Relaxed structures from a DFT study of interstitial Li in Si (Fd-3m)

They can include metastable forms, forms that only their symmetry keeps from distorting, and reference structures, such as a clean host or a free molecule. Many lattices were held, and may come from another functional. Learned potentials proposed many of the starting structures, and made any amorphous part.

A supercell with the defect (1 Li and 64 Si atoms, charge +1), relaxed in r2SCAN:
65
Lattice="10.8884 0 0 0 0 10.8885 0 -10.8885 0" pbc="T T T"
Si 0.649 -10.175 0.648
Si 6.158 -4.795 0.648
Si 6.129 -10.204 0.676
Si 3.402 -7.484 0.683
Si 8.847 -7.486 0.679
Si 0.678 -4.767 0.681
Si 3.405 -2.039 0.661
Si 8.849 -2.042 0.682
Si 4.774 -8.841 2.031
Si 10.202 -8.837 2.044
Si 2.038 -6.125 2.037
Si 7.496 -6.13 2.045
Si 4.809 -3.445 1.997
Si 10.207 -3.407 2.037
Si 7.492 -0.67 2.031
Si 1.999 -0.635 1.997
Si 3.406 -10.186 3.4
Si 8.849 -10.209 3.403
Si 0.682 -7.486 3.405
Si 6.123 -7.484 3.403
Si 3.401 -4.781 3.407
Si 8.846 -4.763 3.405
Si 0.663 -2.043 3.407
Li 3.404 -2.04 3.403
Si 6.147 -2.039 3.4
Si 2.037 -8.844 4.769
Si 7.496 -8.837 4.754
Si 4.77 -6.126 4.769
Si 10.198 -6.135 4.759
Si 1.989 -3.455 4.818
Si 7.488 -3.407 4.769
Si 10.206 -0.674 4.769
Si 4.813 -0.632 4.804
Si 0.678 -10.207 6.128
Si 3.4 -7.487 6.125
Si 8.845 -7.488 6.131
Si 6.126 -4.767 6.128
Si 3.402 -2.042 6.141
Si 8.846 -2.044 6.125
Si 6.16 -10.173 6.158
Si 0.64 -4.804 6.167
Si 4.761 -8.837 7.492
Si 10.209 -8.846 7.486
Si 2.048 -6.135 7.498
Si 7.487 -6.124 7.486
Si 4.77 -3.407 7.487
Si 10.198 -3.397 7.498
Si 2.038 -0.674 7.487
Si 7.496 -0.684 7.492
Si 3.403 -10.209 8.846
Si 8.847 -10.206 8.848
Si 6.126 -7.485 8.848
Si 3.401 -4.762 8.849
Si 0.682 -2.043 8.849
Si 6.123 -2.041 8.846
Si 0.675 -7.489 8.851
Si 8.844 -4.769 8.851
Si 2.051 -8.838 10.199
Si 7.49 -8.843 10.204
Si 4.761 -6.13 10.199
Si 10.209 -6.124 10.208
Si 2.037 -3.407 10.207
Si 7.495 -3.393 10.199
Si 4.773 -0.671 10.202
Si 10.203 -0.683 10.199

A supercell with the defect (1 Li and 64 Si atoms, charge +1), relaxed in HSE06:
65
Lattice="10.8884 0 0 0 0 10.8885 0 -10.8885 0" pbc="T T T"
Si 0.648 -10.174 0.648
Si 6.159 -4.797 0.648
Si 6.129 -10.203 0.677
Si 3.403 -7.484 0.683
Si 8.847 -7.485 0.68
Si 0.678 -4.766 0.682
Si 3.405 -2.039 0.661
Si 8.849 -2.041 0.683
Si 4.774 -8.841 2.032
Si 10.203 -8.836 2.046
Si 2.038 -6.125 2.037
Si 7.497 -6.13 2.046
Si 4.809 -3.445 1.996
Si 10.208 -3.406 2.037
Si 7.492 -0.67 2.032
Si 1.999 -0.635 1.996
Si 3.404 -10.189 3.4
Si 8.848 -10.209 3.404
Si 0.682 -7.487 3.406
Si 6.123 -7.484 3.404
Si 3.401 -4.781 3.407
Si 8.846 -4.762 3.406
Si 0.663 -2.043 3.407
Li 3.395 -2.049 3.394
Si 6.145 -2.041 3.399
Si 2.038 -8.845 4.769
Si 7.495 -8.837 4.755
Si 4.771 -6.126 4.77
Si 10.199 -6.134 4.759
Si 1.989 -3.455 4.817
Si 7.488 -3.407 4.769
Si 10.207 -0.673 4.77
Si 4.808 -0.638 4.8
Si 0.678 -10.206 6.129
Si 3.401 -7.487 6.125
Si 8.844 -7.488 6.131
Si 6.126 -4.767 6.129
Si 3.4 -2.044 6.14
Si 8.846 -2.043 6.125
Si 6.156 -10.176 6.156
Si 0.639 -4.805 6.168
Si 4.761 -8.837 7.491
Si 10.209 -8.845 7.486
Si 2.049 -6.134 7.498
Si 7.488 -6.123 7.486
Si 4.771 -3.406 7.486
Si 10.198 -3.395 7.498
Si 2.038 -0.674 7.486
Si 7.496 -0.683 7.491
Si 3.403 -10.21 8.846
Si 8.847 -10.205 8.848
Si 6.127 -7.486 8.847
Si 3.402 -4.761 8.849
Si 0.683 -2.042 8.849
Si 6.123 -2.041 8.846
Si 0.676 -7.488 8.852
Si 8.845 -4.768 8.851
Si 2.052 -8.837 10.199
Si 7.491 -8.842 10.205
Si 4.762 -6.13 10.198
Si 10.21 -6.123 10.208
Si 2.038 -3.407 10.207
Si 7.496 -3.392 10.199
Si 4.774 -0.67 10.203
Si 10.203 -0.682 10.198

A supercell with the defect (1 Li and 64 Si atoms, charge +1), relaxed in PBEsol:
65
Lattice="10.8884 0 0 0 0 10.8885 0 -10.8885 0" pbc="T T T"
Si 0.647 -10.171 0.645
Si 6.161 -4.798 0.645
Si 6.129 -10.204 0.676
Si 3.402 -7.483 0.684
Si 8.846 -7.486 0.679
Si 0.678 -4.767 0.682
Si 3.405 -2.039 0.664
Si 8.85 -2.042 0.684
Si 4.773 -8.842 2.031
Si 10.202 -8.836 2.046
Si 2.038 -6.124 2.038
Si 7.496 -6.131 2.046
Si 4.811 -3.447 1.995
Si 10.209 -3.406 2.038
Si 7.491 -0.671 2.031
Si 1.997 -0.633 1.995
Si 3.405 -10.189 3.4
Si 8.849 -10.211 3.403
Si 0.683 -7.487 3.405
Si 6.122 -7.484 3.403
Si 3.4 -4.776 3.407
Si 8.846 -4.761 3.405
Si 0.668 -2.044 3.407
Li 3.406 -2.038 3.403
Si 6.144 -2.039 3.4
Si 2.037 -8.846 4.769
Si 7.497 -8.836 4.752
Si 4.769 -6.125 4.769
Si 10.197 -6.136 4.757
Si 1.986 -3.458 4.822
Si 7.487 -3.408 4.769
Si 10.208 -0.675 4.769
Si 4.815 -0.629 4.806
Si 0.677 -10.207 6.128
Si 3.4 -7.486 6.123
Si 8.844 -7.489 6.131
Si 6.125 -4.767 6.129
Si 3.402 -2.042 6.137
Si 8.846 -2.044 6.123
Si 6.163 -10.169 6.161
Si 0.635 -4.809 6.172
Si 4.76 -8.836 7.492
Si 10.208 -8.847 7.486
Si 2.049 -6.136 7.499
Si 7.486 -6.125 7.486
Si 4.769 -3.406 7.485
Si 10.196 -3.396 7.499
Si 2.038 -0.675 7.485
Si 7.497 -0.685 7.492
Si 3.403 -10.211 8.845
Si 8.847 -10.206 8.848
Si 6.126 -7.486 8.848
Si 3.401 -4.76 8.848
Si 0.684 -2.043 8.848
Si 6.122 -2.041 8.845
Si 0.675 -7.489 8.851
Si 8.844 -4.77 8.851
Si 2.054 -8.837 10.198
Si 7.49 -8.843 10.204
Si 4.76 -6.13 10.198
Si 10.209 -6.124 10.209
Si 2.037 -3.407 10.209
Si 7.496 -3.391 10.198
Si 4.773 -0.671 10.203
Si 10.203 -0.685 10.198

A supercell with the defect (1 Li and 64 Si atoms, charge +1), relaxed in RPBE:
65
Lattice="10.8884 0 0 0 0 10.8885 0 -10.8885 0" pbc="T T T"
Si 0.647 -10.172 0.646
Si 6.16 -4.797 0.645
Si 6.129 -10.204 0.676
Si 3.403 -7.483 0.683
Si 8.847 -7.486 0.679
Si 0.678 -4.766 0.682
Si 3.405 -2.039 0.663
Si 8.85 -2.042 0.683
Si 4.774 -8.841 2.031
Si 10.202 -8.836 2.045
Si 2.038 -6.125 2.038
Si 7.496 -6.13 2.046
Si 4.811 -3.447 1.995
Si 10.208 -3.407 2.037
Si 7.492 -0.671 2.031
Si 1.998 -0.634 1.996
Si 3.405 -10.188 3.4
Si 8.849 -10.21 3.403
Si 0.683 -7.486 3.405
Si 6.122 -7.483 3.403
Si 3.401 -4.778 3.407
Si 8.846 -4.761 3.405
Si 0.666 -2.043 3.407
Li 3.404 -2.04 3.403
Si 6.145 -2.039 3.4
Si 2.037 -8.846 4.769
Si 7.496 -8.836 4.753
Si 4.769 -6.126 4.769
Si 10.197 -6.135 4.758
Si 1.987 -3.457 4.82
Si 7.487 -3.408 4.769
Si 10.207 -0.675 4.769
Si 4.814 -0.631 4.805
Si 0.677 -10.207 6.128
Si 3.4 -7.487 6.124
Si 8.844 -7.488 6.131
Si 6.125 -4.767 6.128
Si 3.402 -2.042 6.138
Si 8.846 -2.044 6.124
Si 6.162 -10.171 6.16
Si 0.637 -4.807 6.17
Si 4.76 -8.836 7.492
Si 10.208 -8.846 7.486
Si 2.049 -6.136 7.499
Si 7.486 -6.125 7.486
Si 4.769 -3.407 7.486
Si 10.197 -3.396 7.499
Si 2.038 -0.675 7.486
Si 7.496 -0.685 7.492
Si 3.403 -10.21 8.845
Si 8.847 -10.206 8.848
Si 6.126 -7.486 8.848
Si 3.401 -4.761 8.849
Si 0.683 -2.043 8.848
Si 6.122 -2.041 8.845
Si 0.675 -7.489 8.851
Si 8.844 -4.769 8.851
Si 2.052 -8.837 10.199
Si 7.49 -8.843 10.204
Si 4.76 -6.13 10.199
Si 10.209 -6.124 10.209
Si 2.037 -3.407 10.208
Si 7.496 -3.392 10.198
Si 4.773 -0.671 10.203
Si 10.202 -0.684 10.198
